Relaxed structures from a DFT study of Th at the coincidence interface of Ir(111) with Ti-terminated TiN(111)

They can include metastable forms and reference structures, such as a clean host or a free molecule. Learned potentials proposed many of the starting structures, and made any amorphous part.

A periodic cell (Ir95N39ThTi52), relaxed in r2SCAN with the first 42 atoms held:
187
Lattice="10.8748 0 0 -5.4374 9.4178 0 5.4374 -3.1393 22.7769" pbc="T T T"
N 8.325 -2.415 18.509
N 11.258 -1.698 18.538
N 14.237 -1.001 18.509
N 6.295 -0.256 18.518
N 9.211 0.513 18.538
N 12.149 1.181 18.538
N 10.056 3.412 18.509
N 2.066 4.091 18.518
N 7.945 5.579 18.518
N -0.002 6.277 18.484
N 4.222 1.892 18.575
N 7.121 2.71 18.575
N 4.963 4.812 18.575
Ti 12.946 -2.128 19.702
Ti 5.066 -1.48 19.694
Ti 7.995 -0.733 19.702
Ti 10.873 -0.001 19.678
Ti 2.955 0.66 19.691
Ti 5.984 1.402 19.691
Ti 8.822 2.229 19.691
Ti 11.678 2.857 19.702
Ti 3.658 3.531 19.691
Ti 6.664 4.481 19.691
Ti 9.62 5.127 19.694
Ti 1.621 5.767 19.694
Ti 4.53 6.526 19.691
Ir 9.544 -0.803 21.832
Ir 12.232 -0.751 21.832
Ir 10.843 1.551 21.832
Ir -0.002 6.277 21.841
Ir 4.015 -0.765 21.875
Ir 6.721 -0.771 21.879
Ir 8.104 1.493 21.891
Ir 2.676 1.65 21.891
Ir 9.526 3.86 21.875
Ir 1.407 3.979 21.879
Ir 8.178 6.206 21.879
Ir 2.766 6.319 21.875
Ir 5.526 6.272 21.891
Ir 5.365 1.597 22.014
Ir 6.806 3.848 22.014
Ir 4.136 3.97 22.014
Ir -0.042 1.553 1.365
Ir 2.688 1.564 1.353
Ir 5.446 1.566 1.36
Ir 8.146 1.552 1.358
Ir -1.421 3.917 1.391
Ir 1.303 3.892 1.393
Ir 4.051 3.894 1.353
Ir 6.767 3.938 1.355
Ir 2.724 6.235 1.393
Ir -2.734 6.318 1.388
Ir -0.015 6.275 1.431
Ir 5.426 6.286 1.355
Ir 1.383 8.61 1.393
Ir 4.079 8.616 1.371
Ir -4.096 8.657 1.363
Ir -1.353 8.667 1.396
Ir 1.327 0.764 3.542
Ir 4.088 5.485 3.547
Ir 4.055 0.795 3.584
Ir 6.776 0.776 3.584
Ir 9.483 0.77 3.58
Ir -0.049 3.123 3.582
Ir 2.69 3.129 3.576
Ir 5.412 3.132 3.581
Ir 8.114 3.127 3.588
Ir -1.421 5.502 3.563
Ir 1.336 5.473 3.591
Ir 6.77 5.488 3.58
Ir -0.018 7.849 3.595
Ir 2.708 7.828 3.587
Ir 5.416 7.841 3.582
Ir -2.745 7.863 3.588
Ir 2.679 -0.007 5.784
Ir 5.42 -0.002 5.791
Ir 8.134 -0.005 5.799
Ir 10.842 -0.01 5.795
Ir 1.321 2.318 5.766
Ir 4.043 2.344 5.806
Ir 6.768 2.35 5.807
Ir 9.482 2.35 5.809
Ir -0.06 4.702 5.755
Ir 2.703 4.696 5.759
Ir 5.399 4.706 5.79
Ir 8.104 4.713 5.792
Ir 1.33 7.04 5.788
Ir 4.048 7.05 5.79
Ir -1.409 7.061 5.774
Ir 6.746 7.066 5.797
Ir -0.098 6.322 7.938
Ir 4.066 -0.778 7.989
Ir 6.788 -0.809 7.989
Ir 12.196 -0.777 8.035
Ir 2.751 1.486 8.002
Ir 10.749 1.481 8.026
Ir 5.417 1.563 8.019
Ir 8.092 1.558 8.04
Ir 4.122 3.886 8.001
Ir 6.727 3.923 8.037
Ir 9.344 3.919 8.011
Ir 2.715 6.298 7.971
Ir 5.386 6.256 8.029
Ir 8.078 6.303 7.995
Ir 9.473 -0.829 8.051
Th 1.303 3.87 8.204
Ir -0.016 7.82 10.141
Ir -1.46 5.525 10.171
Ir 4.094 0.744 10.296
Ir 6.782 0.72 10.3
Ir 1.265 0.783 10.342
Ir 8.029 3.166 10.325
Ir 3.935 5.411 10.305
Ir 6.7 5.535 10.313
Ir 2.67 7.749 10.302
Ir -2.728 7.907 10.281
Ir 9.436 0.709 10.378
Ir 5.367 3.13 10.373
Ir 1.163 5.48 10.444
Ir 5.398 7.846 10.351
Ir 2.671 3.02 10.525
Ir 10.613 3.074 10.497
Ti 4.93 -1.4 12.498
Ti 7.95 -0.661 12.513
Ti 10.887 0.009 12.514
Ti 2.887 0.741 12.497
Ti 5.827 1.488 12.497
Ti 8.82 2.143 12.518
Ti 6.71 4.29 12.506
Ti 9.697 4.964 12.528
Ti 4.659 6.55 12.482
Ti 7.508 7.178 12.493
Ti 0.928 2.914 12.571
Ti 3.84 3.674 12.572
Ti 1.812 5.865 12.609
N 12.55 -0.515 13.65
N -1.662 6.724 13.619
N 1.234 7.535 13.635
N 9.62 -1.188 13.657
N 4.594 0.258 13.667
N 7.526 1.004 13.681
N 10.499 1.695 13.678
N 2.569 2.412 13.726
N 5.464 3.142 13.727
N 8.393 3.851 13.678
N 0.492 4.606 13.694
N 3.404 5.327 13.729
N 6.277 6.009 13.689
Ti 7.965 5.545 14.848
Ti 0.011 6.292 14.844
Ti 11.294 -1.694 14.869
Ti 3.346 -0.977 14.851
Ti 6.278 -0.223 14.853
Ti 9.219 0.499 14.882
Ti 12.155 1.192 14.891
Ti 4.206 1.921 14.879
Ti 7.131 2.671 14.873
Ti 10.065 3.376 14.888
Ti 2.124 4.103 14.907
Ti 5.04 4.836 14.889
Ti 2.954 7.03 14.884
N 12.967 -2.182 16.091
N 5.021 -1.445 16.084
N 7.947 -0.706 16.098
N 10.883 -0.004 16.102
N 2.944 0.707 16.109
N 5.871 1.454 16.122
N 8.799 2.184 16.111
N 11.734 2.892 16.111
N 3.784 3.615 16.134
N 6.704 4.349 16.123
N 9.63 5.074 16.089
N 1.682 5.806 16.1
N 4.602 6.525 16.115
Ti 6.69 -1.925 17.332
Ti 9.613 -1.198 17.321
Ti 12.551 -0.502 17.323
Ti 4.614 0.228 17.345
Ti 7.546 0.978 17.337
Ti 10.475 1.696 17.325
Ti 2.516 2.392 17.345
Ti 8.369 3.878 17.35
Ti 0.428 4.591 17.337
Ti 6.263 6.045 17.336
Ti 9.199 6.752 17.333
Ti 5.44 3.137 17.385
Ti 3.337 5.309 17.354

A periodic cell (Ir95N39ThTi52), relaxed in r2SCAN with the first 42 atoms held:
187
Lattice="10.8748 0 0 -5.4374 9.4178 0 5.4374 -3.1393 22.7769" pbc="T T T"
N 8.325 -2.415 18.509
N 11.258 -1.698 18.538
N 14.237 -1.001 18.509
N 6.295 -0.256 18.518
N 9.211 0.513 18.538
N 12.149 1.181 18.538
N 10.056 3.412 18.509
N 2.066 4.091 18.518
N 7.945 5.579 18.518
N -0.002 6.277 18.484
N 4.222 1.892 18.575
N 7.121 2.71 18.575
N 4.963 4.812 18.575
Ti 12.946 -2.128 19.702
Ti 5.066 -1.48 19.694
Ti 7.995 -0.733 19.702
Ti 10.873 -0.001 19.678
Ti 2.955 0.66 19.691
Ti 5.984 1.402 19.691
Ti 8.822 2.229 19.691
Ti 11.678 2.857 19.702
Ti 3.658 3.531 19.691
Ti 6.664 4.481 19.691
Ti 9.62 5.127 19.694
Ti 1.621 5.767 19.694
Ti 4.53 6.526 19.691
Ir 9.544 -0.803 21.832
Ir 12.232 -0.751 21.832
Ir 10.843 1.551 21.832
Ir -0.002 6.277 21.841
Ir 4.015 -0.765 21.875
Ir 6.721 -0.771 21.879
Ir 8.104 1.493 21.891
Ir 2.676 1.65 21.891
Ir 9.526 3.86 21.875
Ir 1.407 3.979 21.879
Ir 8.178 6.206 21.879
Ir 2.766 6.319 21.875
Ir 5.526 6.272 21.891
Ir 5.365 1.597 22.014
Ir 6.806 3.848 22.014
Ir 4.136 3.97 22.014
Ir -0.028 1.563 1.366
Ir 2.701 1.573 1.359
Ir 5.458 1.574 1.359
Ir 8.157 1.56 1.359
Ir -1.411 3.926 1.394
Ir 1.317 3.899 1.386
Ir 4.064 3.902 1.36
Ir 6.777 3.945 1.359
Ir 2.738 6.24 1.393
Ir -2.728 6.326 1.387
Ir -0.004 6.281 1.434
Ir 5.441 6.291 1.361
Ir 1.396 8.616 1.387
Ir 4.093 8.62 1.366
Ir -4.079 8.659 1.367
Ir -1.341 8.675 1.392
Ir 2.754 7.85 3.549
Ir 1.349 0.798 3.584
Ir 4.076 0.804 3.587
Ir 6.795 0.788 3.584
Ir 9.503 0.781 3.584
Ir -0.028 3.109 3.55
Ir 2.709 3.141 3.584
Ir 5.431 3.143 3.583
Ir 8.134 3.139 3.588
Ir -1.379 5.5 3.589
Ir 1.358 5.484 3.589
Ir 4.083 5.486 3.587
Ir 6.79 5.5 3.584
Ir 5.44 7.85 3.584
Ir -2.744 7.889 3.55
Ir 0.002 7.863 3.588
Ir -0.014 4.679 5.747
Ir -1.395 7.092 5.747
Ir 1.385 7.082 5.745
Ir 2.708 0.006 5.794
Ir 5.45 0.006 5.801
Ir 8.168 0.008 5.79
Ir 10.867 0.007 5.81
Ir 1.344 2.343 5.792
Ir 4.075 2.352 5.804
Ir 6.794 2.369 5.804
Ir 9.509 2.358 5.793
Ir 2.702 4.696 5.801
Ir 5.421 4.714 5.804
Ir 8.137 4.733 5.801
Ir 4.072 7.071 5.792
Ir 6.777 7.086 5.791
Ir 9.527 -0.799 8.038
Ir 4.064 -0.672 7.994
Ir 6.868 -0.7 7.992
Ir 12.234 -0.75 8.041
Ir 2.727 1.579 8.039
Ir 5.457 1.593 8.015
Ir 8.141 1.595 8.036
Ir 10.838 1.573 8.04
Ir 1.374 3.829 7.992
Ir 4.068 3.902 8.016
Ir 6.762 3.949 8.016
Ir 9.42 3.877 7.994
Ir 2.799 6.238 7.99
Ir 5.415 6.271 8.036
Ir 8.04 6.317 7.993
Th -0.012 6.289 8.123
Ir 4.129 0.804 10.296
Ir 6.854 0.8 10.3
Ir 2.677 3.095 10.303
Ir -0.106 3.16 10.287
Ir 8.109 3.204 10.299
Ir 4.031 5.447 10.296
Ir 6.742 5.558 10.306
Ir 2.742 7.772 10.277
Ir -2.675 7.94 10.284
Ir 1.318 0.815 10.366
Ir 9.504 0.759 10.36
Ir 5.429 3.151 10.351
Ir 1.336 5.401 10.392
Ir -1.472 5.567 10.396
Ir 0.082 7.919 10.39
Ir 5.457 7.877 10.362
Ti 7.907 -0.664 12.495
Ti 10.874 -0.008 12.509
Ti 2.881 0.72 12.491
Ti 5.798 1.466 12.496
Ti 8.8 2.127 12.489
Ti 0.91 2.889 12.498
Ti 3.811 3.648 12.498
Ti 6.7 4.281 12.498
Ti 4.633 6.547 12.49
Ti 7.494 7.167 12.494
Ti 4.9 -1.46 12.61
Ti 9.681 4.954 12.604
Ti 1.743 5.886 12.608
N 9.592 -1.188 13.649
N 12.536 -0.527 13.65
N 4.573 0.245 13.686
N 7.508 0.995 13.679
N 10.49 1.693 13.65
N 2.548 2.406 13.679
N 5.437 3.133 13.701
N 8.368 3.829 13.689
N 0.484 4.581 13.684
N 3.374 5.322 13.691
N 6.255 5.997 13.681
N 9.171 6.697 13.686
N 1.225 7.529 13.68
Ti 11.277 -1.702 14.869
Ti 3.314 -0.979 14.886
Ti 6.266 -0.226 14.864
Ti 9.203 0.495 14.868
Ti 12.141 1.192 14.869
Ti 4.188 1.922 14.866
Ti 7.11 2.658 14.865
Ti 10.056 3.353 14.886
Ti 2.113 4.093 14.867
Ti 5.014 4.821 14.865
Ti 7.931 5.532 14.865
Ti 0 6.271 14.885
Ti 2.938 7.027 14.884
N 12.948 -2.191 16.1
N 5.011 -1.45 16.099
N 7.943 -0.708 16.099
N 10.873 -0.004 16.095
N 2.93 0.712 16.107
N 5.856 1.454 16.121
N 8.787 2.177 16.107
N 11.73 2.886 16.1
N 3.772 3.611 16.122
N 6.682 4.338 16.122
N 9.619 5.059 16.099
N 1.678 5.795 16.099
N 4.591 6.516 16.108
Ti 6.686 -1.927 17.34
Ti 9.608 -1.199 17.323
Ti 12.542 -0.501 17.322
Ti 4.61 0.229 17.348
Ti 7.545 0.978 17.334
Ti 10.47 1.69 17.321
Ti 2.51 2.389 17.334
Ti 8.366 3.874 17.349
Ti 0.427 4.585 17.34
Ti 3.333 5.305 17.348
Ti 6.252 6.042 17.334
Ti 9.195 6.749 17.34
Ti 5.436 3.137 17.383

A periodic cell (Ir95N39ThTi52), relaxed in r2SCAN with the first 42 atoms held:
187
Lattice="10.8748 0 0 -5.4374 9.4178 0 5.4374 -3.1393 22.7769" pbc="T T T"
N 8.325 -2.415 18.509
N 11.258 -1.698 18.538
N 14.237 -1.001 18.509
N 6.295 -0.256 18.518
N 9.211 0.513 18.538
N 12.149 1.181 18.538
N 10.056 3.412 18.509
N 2.066 4.091 18.518
N 7.945 5.579 18.518
N -0.002 6.277 18.484
N 4.222 1.892 18.575
N 7.121 2.71 18.575
N 4.963 4.812 18.575
Ti 12.946 -2.128 19.702
Ti 5.066 -1.48 19.694
Ti 7.995 -0.733 19.702
Ti 10.873 -0.001 19.678
Ti 2.955 0.66 19.691
Ti 5.984 1.402 19.691
Ti 8.822 2.229 19.691
Ti 11.678 2.857 19.702
Ti 3.658 3.531 19.691
Ti 6.664 4.481 19.691
Ti 9.62 5.127 19.694
Ti 1.621 5.767 19.694
Ti 4.53 6.526 19.691
Ir 9.544 -0.803 21.832
Ir 12.232 -0.751 21.832
Ir 10.843 1.551 21.832
Ir -0.002 6.277 21.841
Ir 4.015 -0.765 21.875
Ir 6.721 -0.771 21.879
Ir 8.104 1.493 21.891
Ir 2.676 1.65 21.891
Ir 9.526 3.86 21.875
Ir 1.407 3.979 21.879
Ir 8.178 6.206 21.879
Ir 2.766 6.319 21.875
Ir 5.526 6.272 21.891
Ir 5.365 1.597 22.014
Ir 6.806 3.848 22.014
Ir 4.136 3.97 22.014
Ir -0.022 1.563 1.369
Ir 2.705 1.575 1.357
Ir 5.464 1.576 1.357
Ir 8.165 1.561 1.358
Ir -1.404 3.927 1.393
Ir 1.322 3.903 1.391
Ir 4.069 3.907 1.358
Ir 6.784 3.949 1.355
Ir 2.743 6.247 1.395
Ir -2.722 6.33 1.394
Ir 0.001 6.284 1.431
Ir 5.447 6.297 1.357
Ir 1.402 8.618 1.39
Ir 4.099 8.626 1.37
Ir -4.077 8.664 1.367
Ir -1.337 8.676 1.391
Ir 1.355 0.804 3.569
Ir 4.087 0.812 3.576
Ir 6.806 0.793 3.586
Ir 9.514 0.786 3.579
Ir -0.018 3.139 3.582
Ir 2.719 3.148 3.582
Ir 5.442 3.147 3.575
Ir 8.144 3.139 3.584
Ir -1.369 5.507 3.587
Ir 1.369 5.494 3.59
Ir 4.092 5.494 3.579
Ir 6.8 5.505 3.575
Ir 2.74 7.848 3.587
Ir -2.713 7.879 3.574
Ir 0.015 7.87 3.593
Ir 5.446 7.862 3.576
Ir -0.024 4.727 5.747
Ir 2.721 -0.005 5.754
Ir 5.459 0.024 5.796
Ir 8.18 0.019 5.8
Ir 10.882 0.016 5.811
Ir 1.36 2.354 5.79
Ir 4.09 2.362 5.795
Ir 6.805 2.375 5.808
Ir 9.521 2.368 5.805
Ir 2.726 4.704 5.787
Ir 5.46 4.735 5.761
Ir 8.146 4.732 5.79
Ir -1.367 7.09 5.766
Ir 1.378 7.076 5.781
Ir 4.087 7.074 5.802
Ir 6.795 7.085 5.781
Ir -0.015 6.304 7.92
Ir 4.117 -0.753 7.979
Ir 6.845 -0.762 7.989
Ir 9.537 -0.786 8.034
Ir 12.253 -0.761 8.018
Ir 2.736 1.542 7.967
Ir 5.464 1.59 8.022
Ir 8.162 1.598 8.03
Ir 10.862 1.587 8.05
Ir 1.31 3.94 7.96
Ir 4.13 3.942 7.973
Ir 6.793 3.95 8.01
Ir 9.486 3.959 7.993
Ir 2.729 6.259 7.991
Ir 5.45 6.284 8.013
Ir 8.142 6.329 7.989
Ir 1.269 5.555 10.139
Th 2.7 3.125 10.237
Ir -1.357 5.583 10.15
Ir 0.066 7.847 10.164
Ir 4.218 0.717 10.331
Ir 6.882 0.79 10.306
Ir 9.521 0.758 10.349
Ir 8.145 3.242 10.305
Ir 4.096 5.541 10.272
Ir 6.808 5.572 10.308
Ir 2.755 7.801 10.285
Ir -2.661 7.932 10.299
Ir 1.305 0.751 10.371
Ir 5.536 3.149 10.376
Ir -0.152 3.173 10.377
Ir 5.478 7.874 10.391
Ti 4.894 -1.431 12.504
Ti 7.9 -0.672 12.499
Ti 10.845 -0.03 12.537
Ti 2.871 0.651 12.52
Ti 5.798 1.468 12.504
Ti 8.767 2.114 12.485
Ti 6.693 4.293 12.513
Ti 9.628 4.929 12.501
Ti 1.772 5.834 12.507
Ti 4.633 6.559 12.522
Ti 7.483 7.174 12.502
Ti 0.802 2.848 12.617
Ti 3.856 3.682 12.639
N 0.45 4.594 13.645
N -1.69 6.693 13.62
N 1.214 7.5 13.617
N 9.579 -1.196 13.668
N 12.518 -0.538 13.674
N 4.575 0.234 13.687
N 7.496 0.985 13.692
N 10.449 1.671 13.689
N 2.538 2.391 13.672
N 5.44 3.128 13.736
N 8.354 3.827 13.683
N 3.368 5.339 13.71
N 6.251 6.001 13.694
Ti -0.008 6.267 14.82
Ti 11.276 -1.702 14.89
Ti 3.329 -1.001 14.867
Ti 6.255 -0.243 14.851
Ti 9.187 0.492 14.881
Ti 12.146 1.183 14.885
Ti 4.169 1.903 14.881
Ti 7.098 2.659 14.873
Ti 10.024 3.368 14.882
Ti 2.092 4.094 14.877
Ti 5.016 4.829 14.901
Ti 7.937 5.536 14.857
Ti 2.92 7.006 14.863
N 12.953 -2.195 16.098
N 5.011 -1.462 16.082
N 7.931 -0.721 16.096
N 10.866 -0.006 16.106
N 2.93 0.699 16.111
N 5.853 1.443 16.12
N 8.778 2.177 16.113
N 11.718 2.888 16.103
N 3.761 3.608 16.124
N 6.687 4.341 16.127
N 9.617 5.066 16.086
N 1.663 5.793 16.085
N 4.579 6.52 16.116
Ti 6.681 -1.93 17.331
Ti 9.6 -1.202 17.329
Ti 12.544 -0.504 17.322
Ti 4.61 0.227 17.347
Ti 7.54 0.973 17.339
Ti 10.469 1.69 17.324
Ti 2.505 2.393 17.344
Ti 8.361 3.875 17.349
Ti 0.422 4.585 17.335
Ti 6.256 6.041 17.341
Ti 9.197 6.747 17.333
Ti 5.433 3.134 17.385
Ti 3.328 5.305 17.35

A slab (Ir95N39ThTi52, net moment 8.3 μB), relaxed in r2SCAN with the first 42 atoms held:
187
Lattice="10.8748 0 0 -5.4374 9.4178 0 0 0 33.45" pbc="T T F"
N 9.21 0.513 12.511
N 1.273 1.18 12.511
N 4.221 1.892 12.548
N 7.12 2.71 12.548
N -0.82 3.412 12.482
N 2.065 4.091 12.491
N 4.962 4.812 12.548
N -2.931 5.579 12.491
N -0.003 6.277 12.458
N 2.887 7.002 12.482
N 5.82 7.72 12.511
N -2.076 8.417 12.482
N 0.857 9.162 12.491
Ti 2.953 0.66 13.664
Ti 5.983 1.402 13.664
Ti 8.821 2.228 13.664
Ti 0.802 2.857 13.676
Ti 3.657 3.531 13.664
Ti 6.663 4.481 13.664
Ti -1.256 5.127 13.667
Ti 1.619 5.767 13.667
Ti 4.529 6.525 13.664
Ti -3.367 7.29 13.676
Ti -0.372 7.937 13.667
Ti 2.556 8.684 13.676
Ti 5.435 9.417 13.651
Ir -0.034 1.551 15.805
Ir -1.351 3.859 15.848
Ir -0.003 6.277 15.814
Ir 2.764 6.319 15.848
Ir 4.106 8.614 15.805
Ir -4.081 8.667 15.805
Ir -1.423 8.653 15.848
Ir 8.103 1.493 15.865
Ir 2.675 1.649 15.865
Ir 1.406 3.979 15.853
Ir -2.698 6.206 15.853
Ir 5.525 6.271 15.865
Ir 1.283 8.647 15.853
Ir 5.364 1.596 15.988
Ir 6.804 3.847 15.988
Ir 4.135 3.97 15.988
Ti 2.924 0.725 6.503
Ti 5.852 1.449 6.509
Ti 8.778 2.172 6.503
Ti 0.834 2.896 6.502
Ti 3.762 3.62 6.509
Ti 6.687 4.344 6.508
Ti -1.259 5.067 6.503
Ti 1.672 5.795 6.503
Ti 4.598 6.518 6.503
Ti -3.351 7.243 6.502
Ti -0.424 7.97 6.503
Ti 2.506 8.693 6.502
Ti 5.434 9.417 6.5
N 4.599 0.241 7.615
N 7.526 0.969 7.614
N -0.419 1.69 7.61
N 2.51 2.411 7.615
N 5.434 3.138 7.619
N 8.36 3.863 7.615
N 0.416 4.585 7.61
N 3.343 5.31 7.615
N 6.267 6.034 7.614
N -1.678 6.76 7.61
N 1.252 7.486 7.61
N 4.178 8.21 7.61
N -3.768 8.931 7.61
Ti 9.199 0.485 8.817
Ti 1.255 1.204 8.817
Ti 4.184 1.93 8.829
Ti 7.106 2.66 8.829
Ti -0.843 3.381 8.82
Ti 2.087 4.098 8.818
Ti 5.013 4.825 8.829
Ti -2.935 5.556 8.818
Ti -0.003 6.277 8.812
Ti 2.925 6.998 8.82
Ti 5.85 7.725 8.817
Ti -2.091 8.452 8.819
Ti 0.839 9.177 8.818
N 2.929 0.716 10.066
N 5.856 1.452 10.076
N 8.784 2.179 10.066
N 0.84 2.892 10.06
N 3.763 3.615 10.076
N 6.683 4.346 10.075
N -1.259 5.07 10.054
N 1.67 5.793 10.054
N 4.589 6.518 10.066
N -3.356 7.239 10.06
N -0.421 7.968 10.054
N 2.506 8.7 10.06
N 5.434 9.416 10.063
Ti 4.613 0.233 11.319
Ti 7.543 0.978 11.312
Ti -0.409 1.695 11.296
Ti 2.509 2.392 11.312
Ti 8.36 3.878 11.319
Ti 0.423 4.585 11.309
Ti 3.329 5.301 11.319
Ti 6.251 6.043 11.312
Ti -1.68 6.753 11.309
Ti 1.249 7.491 11.309
Ti 4.168 8.217 11.296
Ti -3.768 8.919 11.296
Ti 5.434 3.138 11.352
Ir 1.344 0.803 18.113
Ir 6.756 0.759 18.15
Ir 9.501 0.763 18.112
Ir 0.005 3.151 18.12
Ir -1.344 5.479 18.136
Ir 6.834 5.471 18.149
Ir -2.714 7.832 18.117
Ir -0.025 7.837 18.137
Ir 2.698 7.848 18.119
Ir 5.456 7.847 18.114
Ir 4.033 0.782 18.153
Ir 5.435 3.137 18.192
Ir 8.175 3.102 18.154
Ir 2.714 3.182 18.152
Ir 1.357 5.516 18.152
Ir 4.095 5.529 18.157
Ir 8.151 0.004 20.341
Ir 1.359 2.35 20.337
Ir 9.521 2.338 20.343
Ir -1.373 7.056 20.339
Ir 4.082 7.079 20.34
Ir 6.794 7.06 20.34
Ir -2.738 9.411 20.342
Ir 5.435 9.416 20.331
Ir 5.415 -0.001 20.352
Ir 6.796 2.344 20.372
Ir 4.07 2.353 20.362
Ir 0.003 4.701 20.354
Ir 2.728 4.722 20.364
Ir 5.446 4.711 20.362
Ir 8.162 4.69 20.351
Ir 1.354 7.077 20.355
Ir -0.005 1.565 22.574
Ir 2.716 1.566 22.576
Ir 5.439 1.568 22.59
Ir 8.152 1.568 22.589
Ir -1.355 3.923 22.557
Ir 1.357 3.92 22.562
Ir 4.071 3.926 22.565
Ir 6.797 3.916 22.588
Ir -2.723 6.274 22.568
Ir -0.004 6.277 22.556
Ir 2.717 6.281 22.564
Ir 5.436 6.278 22.576
Ir -4.083 8.631 22.581
Ir -1.363 8.632 22.569
Ir 1.358 8.627 22.557
Ir 4.075 8.636 22.574
Ir 1.357 0.786 24.782
Ir 4.1 0.796 24.783
Ir 6.794 0.803 24.84
Ir 9.491 0.796 24.787
Ir 5.453 3.127 24.841
Ir 8.138 3.126 24.839
Ir -0.004 3.15 24.76
Ir 2.718 3.151 24.76
Ir -1.351 5.481 24.758
Ir 1.356 5.494 24.785
Ir 4.066 5.485 24.761
Ir 6.796 5.462 24.782
Ir -2.718 7.841 24.779
Ir 0.008 7.841 24.757
Ir 2.701 7.844 24.76
Ir 5.431 7.846 24.782
Ir -0.01 4.701 26.941
Ir 2.726 4.703 26.942
Ir 1.358 7.073 26.941
Ir 6.793 7.062 26.95
Ir -1.293 2.323 26.956
Ir 4.011 2.322 26.956
Ir 1.359 2.355 26.97
Ir -2.715 4.776 26.954
Ir 5.429 4.78 26.954
Ir -1.36 7.058 26.966
Ir 4.072 7.06 26.97
Ir -5.436 9.414 26.952
Ir -2.722 9.415 26.95
Ir -0.061 9.374 26.953
Ir 2.775 9.375 26.956
Th 6.792 2.35 27.897
